Relaxed structures: amorphous Sb21As19Se35Te25

A learned potential made each cell by melting and quenching, and DFT then relaxed it at 0 K.

A cell of the glass, with its volume free (19 As, 21 Sb, 35 Se and 25 Te atoms), relaxed in r2SCAN+rVV10:
100
Lattice="14.6418 0 0 0 14.6418 0 0 0 14.6418" pbc="T T T"
Se 13.368 9.163 0.011
Se 14.416 3.478 0.246
Se 2.539 8.392 0.291
Sb 12.058 11.527 0.285
Se 10.737 6.164 0.55
Sb 9.362 2.136 0.632
Te 14.064 14.023 0.56
Sb 1.722 1.253 1.174
Se 3.937 2.985 1.24
As 2.886 5.143 1.241
Sb 5.003 8.855 1.362
Se 3.497 13.883 1.419
Sb 8.961 7.785 1.858
Sb 7.746 11.739 1.998
Se 7.503 0.921 2.051
Sb 13.403 7.097 2.349
Sb 0.934 10.574 2.375
Sb 6.244 4.323 2.618
Se 0.923 4.702 2.625
Se 10.888 1.92 2.848
Se 4.336 6.202 2.967
Sb 13.157 14.158 3.199
Se 7.165 9.642 3.348
Te 10.108 12.738 3.337
Te 11.41 8.949 3.388
Se 3.387 10.801 3.378
Te 8.63 5.527 3.638
As 9.162 0.572 3.822
Se 0.613 8.4 3.761
Se 0.106 1.507 3.887
Sb 3.148 13.383 3.901
Se 12.552 5.448 4.241
Se 14.395 12.057 4.222
Te 5.914 13.583 4.792
Te 3.485 2.138 5.148
Sb 2.183 4.645 5.141
As 11.067 7.033 5.241
Te 5.917 3.411 5.276
Se 9.32 10.603 5.907
As 3.238 8.549 6.135
Sb 13.672 1.607 6.314
Se 7.065 7.307 6.442
Te 2.543 11.074 6.564
Sb 11.763 11.066 6.732
Se 11.531 13.746 6.921
Se 8.423 1.531 7.046
Te 0.158 4.096 7.034
Se 0.947 14.59 7.042
As 9.865 5.033 7.068
Te 12.576 7.851 7.295
Te 4.947 14.264 7.326
Te 3.672 5.475 7.627
As 5.148 8.096 7.716
Te 5.924 10.777 7.723
Te 1.805 7.429 8.016
As 8.363 9.846 7.984
As 7.863 5.928 8.294
Te 10.139 2.781 8.454
As 6.895 0.647 8.83
As 11.377 6.047 8.806
Se 2.473 2.385 9.138
Se 14.452 10.778 9.124
As 8.987 11.967 9.066
Se 5.937 2.824 9.315
Se 11.202 10.979 9.32
Te 2.265 11.504 9.291
Sb 12.523 13.702 9.32
As 1.027 0.469 9.387
Se 13.539 1.655 9.405
As 9.439 7.436 9.538
Se 10.318 14.582 10.466
Se 6.065 8.05 10.822
Sb 5.771 10.731 10.793
Te 4.771 13.881 10.826
As 4.114 2.26 10.946
Sb 8.461 2.503 11.287
As 1.142 4.539 11.267
Se 8.227 11.417 11.275
Se 1.249 7.981 11.363
Se 7.423 4.876 11.599
Sb 13.916 10.128 11.679
As 9.185 6.463 11.81
Te 3.659 4.761 11.856
Se 12.798 6.171 11.976
Se 10.771 3.074 12.431
Se 12.06 12.091 12.414
As 11.513 0.737 12.459
As 7.638 8.271 12.614
As 0.138 2.704 12.686
Sb 3.1 9.474 12.665
Te 1.346 11.715 12.719
Te 2.089 0.997 12.993
Sb 0.435 6.284 13.201
Sb 11.377 7.834 13.367
Te 5.742 14.225 13.406
Te 6.501 2.256 13.466
Te 5.625 10.901 14.026
Se 9.932 14.513 14.085
Te 6.553 6.805 14.578
Te 9.364 10.519 14.609

A cell of the glass, with its volume free (19 As, 21 Sb, 35 Se and 25 Te atoms), relaxed in r2SCAN+rVV10:
100
Lattice="14.728 0 0 0 14.728 0 0 0 14.728" pbc="T T T"
Se 0.208 2.911 0
Sb 9.022 9.325 0.08
Se 4.862 5.797 0.198
Te 13.316 8.755 0.545
Sb 9.317 2.494 0.756
As 2.171 3.989 0.817
Se 3.104 10.375 0.906
Se 1.569 6.372 0.996
As 9.462 12.559 1.314
As 13.945 6.303 1.422
Sb 2.877 12.936 1.362
Sb 5.677 10.596 1.486
Te 8.512 6.21 1.566
As 13.187 3.293 1.718
Se 12.297 1.113 2.207
Te 0.197 12.963 2.209
Te 7.558 14.13 2.382
Se 8.791 10.413 2.459
Te 1.971 2.213 2.765
Te 12.328 9.972 2.771
Te 6.179 2.916 2.907
Sb 6.001 5.897 2.934
Te 5.615 8.899 3.738
Te 11.317 6.287 3.999
Te 14.081 6.626 4.005
Sb 2.752 8.561 3.975
Se 3.153 5.863 4.113
Te 14.534 10.988 4.108
As 5.095 12.262 4.148
As 13.48 0.796 4.332
Se 10.006 2.512 4.644
Te 3.98 2.814 4.576
Se 4.474 14.568 4.719
Te 10.882 12.799 4.78
As 8.45 13.83 4.847
Se 3.224 11.288 5.202
Te 13.811 3.237 5.26
Se 7.431 6.055 5.263
Te 7.168 11.732 5.771
Sb 2.212 13.836 5.905
As 11.709 0.29 5.976
Te 10.046 8.349 6.028
Sb 8.022 1.85 6.164
Sb 11.328 4.369 6.153
As 6.114 4.48 6.483
Sb 2.375 5.776 6.603
Se 2.376 8.38 6.563
Sb 12.848 8.685 6.683
Se 1.985 1.819 7.051
Se 13.349 6.277 7.343
Se 13.627 14.131 7.307
Sb 6.385 8.162 7.838
Se 7.979 3.958 7.919
Se 4.62 5.623 8.047
Se 5.539 1.097 8.051
Se 8.763 9.594 8.133
Sb 14.235 1.787 8.19
As 9.111 0.821 8.423
As 9.057 13.044 8.481
Te 2.801 13.113 8.555
Se 12.082 10.061 8.812
Se 4.798 9.778 9.083
As 6.661 12.887 9.173
Sb 3.163 1.119 9.331
Sb 9.889 7.34 9.453
As 7.155 1.747 9.69
Se 1.657 4.421 9.713
Se 0.527 8.301 9.788
Te 11.457 1.914 10.117
Te 7.235 6.671 10.082
Sb 13.798 4.938 10.425
Se 0.303 0.928 10.627
As 12.137 14.038 10.583
As 13.535 9.739 10.69
Se 10.041 12.866 10.716
Sb 6.545 10.693 10.766
Se 14.688 11.888 10.753
Se 7.061 14.291 11.113
Te 10.595 5 11.367
Te 4.878 3.496 11.519
As 13.549 2.533 11.708
Se 3.34 6.911 11.693
As 2.535 4.652 11.937
Sb 4.547 14.223 12.049
Te 10.703 7.685 12.135
As 1.188 7.932 12.076
Se 4.623 11.634 12.291
Se 14.523 6.043 12.688
Sb 0.176 11.556 13.336
Sb 12.378 14.556 13.268
Se 7.739 3.441 13.572
Te 9.622 0.253 13.741
Te 1.613 13.992 13.725
Se 8.598 11.798 13.949
Se 12.396 12.022 13.865
As 7.001 6.296 14.093
Se 6.527 8.857 14.162
Sb 5.244 2.912 14.343
Se 5.469 0.118 14.36
Te 11.503 3.99 14.52

A cell of the glass, with its volume free (19 As, 21 Sb, 35 Se and 25 Te atoms), relaxed in r2SCAN+rVV10:
100
Lattice="14.7575 0 0 0 14.7575 0 0 0 14.7575" pbc="T T T"
Te 13.111 10.239 0.017
As 5.891 9.451 0.109
Se 7.511 11.173 0.155
Sb 13.67 7.45 0.316
Te 9.648 2.431 0.535
Se 1.979 1.181 0.724
Te 5.964 2.472 0.65
Se 4.899 13.46 0.71
Te 7.603 7.62 1.032
As 2.087 5.662 1.175
Sb 9.676 9.542 1.277
As 10.779 13.393 1.463
Te 10.521 5.143 1.749
Te 11.703 1.155 1.816
Se 1.028 7.694 1.872
Te 4.478 6.282 2.072
Sb 4.145 1.042 2.23
Te 8.367 14.132 2.293
Se 11.299 7.601 2.446
Te 3.201 10.746 2.541
Sb 5.963 12.134 2.767
Te 13.111 10.215 3.116
As 1.511 4.215 3.192
Te 14.11 12.777 3.463
Te 4.104 3.803 3.564
Te 8.851 10.494 3.941
Sb 2.25 13.133 3.948
Se 7.351 4.307 4.222
Se 5.224 13.866 4.566
As 7.55 8.298 4.72
As 8.827 2.449 4.772
Se 10.821 3.752 4.897
Se 1.838 5.845 4.921
As 14.328 6.572 5.047
As 5.44 9.585 5.187
Sb 10.924 8.963 5.383
Te 0.632 0.783 5.54
Se 11.274 14.639 5.64
Se 0.357 8.674 6.054
Se 2.323 11.68 6.072
Sb 13.53 13.554 6.434
Te 4.221 2.226 6.462
Sb 12.113 2.192 6.566
As 7.376 5.01 6.557
Se 8.755 8.33 6.807
Se 4.37 8.232 6.864
As 6.431 11.043 6.889
As 7.915 2.624 7.135
Te 4.782 4.858 7.088
Se 11.879 10.605 7.224
Te 13.996 5.283 7.332
Sb 4.39 12.76 7.268
As 12.195 7.145 7.424
As 13.692 9.115 7.922
Se 7.847 14.228 8.002
As 0.72 1.446 8.165
As 9.172 12.195 8.197
Te 10.111 2.816 8.523
As 5.469 9.528 8.677
Se 13.462 0.342 8.771
Se 10.719 6.928 9.213
Se 2.066 14.502 9.16
Se 3.811 11.137 9.334
Sb 4.285 1.147 9.353
Se 10.871 13.156 9.636
Te 2.982 7.189 10
As 7.727 11.178 10.01
Se 7.538 6.513 10.155
Sb 8.979 0.168 10.269
Se 2.923 3.192 10.251
Sb 4.915 4.984 10.403
Te 13.17 4.502 10.745
Sb 12.728 7.284 10.913
Te 6.773 2.563 11.077
As 8.592 4.483 11.107
Se 9.481 9.979 11.125
Se 7.36 13.049 11.417
Te 0.977 11.154 11.522
Se 0.702 1.523 12.132
Se 13.313 10.574 12.125
Te 4.394 14.616 12.224
Sb 8.215 7.988 12.288
Se 5.799 9.332 12.379
Se 11.961 1.248 12.463
As 12.381 13.55 12.472
Sb 0.553 4.737 12.573
Sb 3.606 7.696 12.684
Se 0.339 7.376 12.843
Se 4.778 5.448 13.039
Se 11.15 7.432 13.025
Sb 3.052 2.187 13.177
Sb 1.609 13.321 13.34
Se 8.255 4.935 13.446
Sb 10.884 4.784 13.718
Te 10.114 12.946 13.711
Sb 13.831 1.526 14.221
Se 13.855 13.424 14.468
Sb 6.983 14.712 14.492
Te 2.295 10.866 14.598
Se 13.882 4.231 14.733

A cell of the glass, with its volume free (19 As, 21 Sb, 35 Se and 25 Te atoms), relaxed in r2SCAN+rVV10:
100
Lattice="14.6464 0 0 0 14.6464 0 0 0 14.6464" pbc="T T T"
Se 1.944 3.758 0.168
Sb 2.639 10.307 0.214
As 3.608 0.251 0.254
As 4.067 2.699 0.262
Te 5.461 9.262 0.338
Se 13.979 6.5 0.507
Se 11.755 9.098 0.629
As 10.027 2.363 0.875
As 11.816 13.899 0.875
Se 10.393 5.792 0.991
As 6.486 12.022 1.714
Se 9.707 0.107 1.774
Se 2.906 7.118 1.79
As 12.185 7.17 1.98
Se 8.706 11.183 2.048
Te 12.793 2.942 2.321
As 6.902 3.359 2.382
Sb 1.409 5.145 2.477
Te 5.957 5.754 2.613
Se 14.619 9.705 2.716
Se 12.053 12.284 2.671
As 8.058 7.314 2.785
Sb 3.759 0.071 2.941
Te 3.276 11.94 2.89
Sb 0.168 12.272 2.936
Te 6.556 14.447 2.89
Te 0.176 1.239 3.32
As 8.914 3.381 3.877
Sb 2.15 8.717 3.874
Se 3.037 3.954 4.171
Se 6.605 8.641 4.185
Te 9.577 5.849 4.425
Se 10.37 9.162 4.508
Sb 8.251 10.634 4.571
Sb 12.098 14.241 4.724
Se 0.464 6.905 4.753
Sb 14.473 2.866 5.694
Te 7.078 3.098 5.718
Se 4.125 7.088 5.83
Se 13.966 12.891 5.904
Se 10.267 12.878 5.995
As 7.643 0.533 6.063
Sb 2.173 5.389 6.23
Sb 3.254 12.258 6.444
Te 11.872 2.216 6.488
Se 5.194 10.564 6.493
Te 1.434 9.935 6.662
As 10.45 8.455 6.899
Te 5.206 0.083 6.954
Se 12.758 9.147 6.988
Te 1.322 1.11 7.444
Se 7.063 6.589 7.477
As 3.724 8.851 7.457
Sb 11.815 11.632 7.682
Se 4.21 3.605 7.83
Te 12.974 5.349 7.793
Se 9.483 10.293 8.071
Te 8.95 1.017 8.371
Sb 8.796 5.082 8.558
Sb 13.46 0.465 8.891
Se 1.831 7.023 9.128
Se 2.986 12.438 9.082
As 0.59 12.003 9.163
Sb 5.234 5.689 9.252
Sb 2.176 3.19 9.476
Sb 13.926 7.433 9.507
Sb 6.43 0.895 9.719
Te 6.672 12.679 9.91
Se 10.07 6.87 10.155
Te 10.731 13.563 10.207
Sb 12.119 4.238 10.252
Se 7.12 4.233 10.383
Sb 2.696 9.223 10.65
Se 13.829 2.273 10.697
Se 0.165 13.78 10.721
Se 0.191 10.258 10.798
Te 3.277 1.06 11.077
Se 5.43 8.19 11.132
Te 11.419 9.872 11.425
Se 13.895 5.642 11.541
Se 3.524 4.717 11.624
As 8.54 13.257 11.737
Se 7.939 0.869 12.022
As 12.143 12.29 12.193
As 8.921 6.901 12.278
As 4.749 2.822 12.437
Sb 6.003 10.954 12.632
Te 3.306 11.862 12.584
Te 9.084 9.478 12.855
Te 1.934 7.882 13.03
Sb 4.664 6.957 13.246
As 10.959 5.887 13.326
As 12.683 7.754 13.432
Se 11.169 1.766 13.46
Se 10.57 12.482 14.004
Se 6.733 13.009 14.192
Te 13.233 3.136 14.263
Te 1.014 0.526 14.525
Te 7.788 3.324 14.532
Te 0.235 12.48 14.602

A cell of the glass, with its volume free (19 As, 21 Sb, 35 Se and 25 Te atoms), relaxed in r2SCAN+rVV10:
100
Lattice="14.6368 0 0 0 14.6368 0 0 0 14.6368" pbc="T T T"
As 2.87 3.542 0.383
Te 7.706 6.477 0.545
Se 11.303 3.996 0.571
Te 14.12 6.535 0.683
Te 6.537 10.25 0.858
Sb 13.865 12.773 1.023
Sb 10.645 6.503 1.074
Se 4.027 12.737 1.068
As 8.993 11.373 1.336
Te 11.043 0.185 1.399
Se 0.815 0.179 1.466
As 9.595 2.496 1.539
Sb 2.09 7.053 1.794
Se 0.716 10.744 1.795
Te 7.571 14.588 1.909
Te 5.956 3.724 2.082
Se 10.48 9.605 2.198
Te 5.104 1.149 2.399
Sb 14.16 3.948 2.587
As 7.357 7.952 2.842
Se 1.939 4.863 3.2
Se 5.156 7.246 3.42
Sb 2.78 12.7 3.556
Se 13.184 12.741 3.599
Se 3.337 10.2 3.85
As 13.125 7.641 3.873
As 11.848 0.149 3.963
Se 10.076 2.67 3.983
Te 8.639 5.961 4.231
Te 0.402 1.699 4.257
Se 12.674 5.293 4.341
Sb 8.234 0.906 4.566
Sb 5.986 4.988 4.728
Sb 10.669 10.435 4.726
Se 0.699 8.103 4.837
Se 5.08 13.126 4.854
Se 9.963 13.647 5.055
Se 8.188 10.071 5.369
As 5.042 10.793 5.438
Se 4.183 2.192 5.803
Se 11.778 8.266 5.797
Sb 0.733 5.703 6.024
Sb 14.132 10.942 6.498
Se 7.875 3.311 6.584
Te 1.739 12.68 6.69
Sb 8.697 7.85 6.814
Te 0.408 2.486 6.898
Se 3.203 5.595 6.915
Se 6.212 7.112 7.068
As 6.068 1.921 7.4
As 3.72 11.159 7.525
Te 12.625 13.175 7.53
As 2.959 3.278 7.579
As 11.761 4.363 7.651
Se 2.963 8.886 7.677
Se 14.369 6.663 8.273
Te 10.533 10.786 8.409
Te 11.02 1.986 8.578
Se 10.441 5.945 8.766
Sb 5.293 8.709 8.989
Se 6.439 12.396 9.013
As 13.825 4.487 9.106
As 7.658 14.472 9.083
Se 5.4 3.347 9.205
Sb 7.911 4.872 9.195
Te 0.028 10.109 9.198
Te 8.716 8.965 9.624
Sb 14.223 13.165 9.861
As 8.984 2.561 10.097
Se 3.828 0.078 10.161
As 12.208 9.848 10.225
Se 2.051 3.909 10.393
Te 9.683 13.547 10.533
Te 13.228 1.281 10.553
Te 4.992 6.623 10.867
Sb 6.117 0.982 11.02
Se 12.973 5.142 11.269
Sb 7.36 11.518 11.311
Sb 2.437 1.682 11.724
Te 4.516 10.508 11.71
Te 12.438 12.005 11.774
Se 8.223 5.362 11.894
As 9.877 3.628 12.161
Sb 0.774 5.279 12.308
Te 0.657 8.979 12.492
Se 6.548 13.614 12.851
As 4.967 8.248 12.958
Te 1.374 12.798 13.016
Te 12.311 0.832 13.12
Te 4.633 2.801 13.144
Sb 9.234 14.306 13.281
Se 8.348 2.244 13.44
Se 11.216 7.522 13.362
As 7.387 8.682 13.607
Se 9.79 11.385 13.778
Se 0.661 3.219 13.968
Sb 13.153 9.064 14.35
Sb 2.426 10.552 14.331
Se 3.345 5.831 14.459
As 2.709 14.446 14.629

A cell of the glass, with its volume free (19 As, 21 Sb, 35 Se and 25 Te atoms), relaxed in r2SCAN+rVV10:
100
Lattice="14.5263 0 0 0 14.5263 0 0 0 14.5263" pbc="T T T"
Se 1.786 6.339 0.162
Te 2.24 13.174 0.226
Te 13.666 14.259 0.578
Sb 3.935 5.022 0.76
Se 6.025 1.93 1.011
Sb 9.975 8.722 0.951
Se 7.858 10.372 1.024
Sb 0.133 4.718 1.447
Se 2.265 2.595 1.548
Se 12.531 6.484 1.483
Se 3.86 9.745 2.031
Sb 12.451 11.943 2.004
Te 8.554 6.163 2.15
Se 10.21 13.356 2.186
Sb 6.076 8.124 2.338
As 4.402 0.914 2.425
Te 5.986 13.052 2.581
Se 0.091 9.61 2.805
As 0.123 0.515 2.92
As 6.468 3.583 2.885
Te 9.091 3.098 3.04
As 2.584 8.003 3.141
Te 12.889 2.511 3.178
Se 4.389 6.343 3.445
Se 10.767 9.753 3.425
Sb 13.158 7.464 3.803
Sb 9.061 11.705 3.945
Se 0.704 5.737 4.153
Se 13.552 13.281 4.246
Se 2.335 12.626 4.305
Se 5.252 2.106 4.361
Sb 4.592 11.327 4.566
Se 8.507 1.162 4.74
Sb 11.208 0.206 4.771
Sb 8.698 6.786 4.967
Te 6.858 8.955 5.067
Sb 0.787 10.649 5.125
Se 11.42 5.333 5.434
Se 2.653 8.836 5.455
Sb 13.94 3.852 5.614
Se 1.563 2.152 5.869
Te 6.906 4.622 5.861
Te 6.367 13.317 5.981
Se 10.368 12.593 6.08
As 8.821 2.858 6.527
Se 12.723 8.974 6.839
Se 3.008 5.753 6.923
Se 11.806 1.648 7.035
Sb 3.398 3.2 7.287
As 3.14 13.901 7.347
Sb 9.813 9.875 7.541
Se 13.978 13.188 7.618
Sb 11.907 6.55 7.661
As 5.118 6.503 7.85
Te 3.653 11.295 7.839
Se 14.455 5.935 8.064
Se 7.334 2.011 8.23
Se 9.515 7.405 8.367
Sb 6.31 12.252 8.604
As 12.06 14.39 8.638
Se 7.386 9.867 8.714
As 1.204 14.174 8.908
Sb 13.344 10.484 9.131
Se 4.429 0.361 9.169
Te 8.634 0.077 9.388
As 13.867 3.739 9.434
Se 11.158 4.366 9.411
Te 4.383 8.535 9.433
As 5.406 4.706 9.585
Se 10.854 11.068 9.612
Te 1.608 8.184 9.845
Te 2.083 3.161 9.965
As 1.85 12.18 10.275
Te 13.231 1.105 10.644
Se 7.023 6.152 10.609
Se 13.129 8.239 10.597
As 3.43 5.237 10.992
Te 3.661 13.741 11.44
As 7.085 0.551 11.544
As 10.364 1.988 11.548
As 14.014 5.096 11.544
As 11.513 5.564 11.477
Se 8.032 11.734 11.757
Te 14.098 12.266 11.761
Te 2.533 9.321 12.272
Se 8.081 2.53 12.38
Te 8.979 7.948 12.602
Te 10.702 14.142 12.605
Te 4.609 3.618 12.715
Sb 7.112 5.662 13.167
Sb 13.168 8.571 13.166
Sb 6.874 9.834 13.16
As 8.169 13.622 13.231
Te 13.822 3.145 13.388
As 0.537 10.436 13.442
Sb 11.034 3.713 13.485
Te 11.397 10.721 13.747
Te 2.633 1.273 13.805
Se 5.206 7.192 14.07
Te 5.028 12.555 14.496
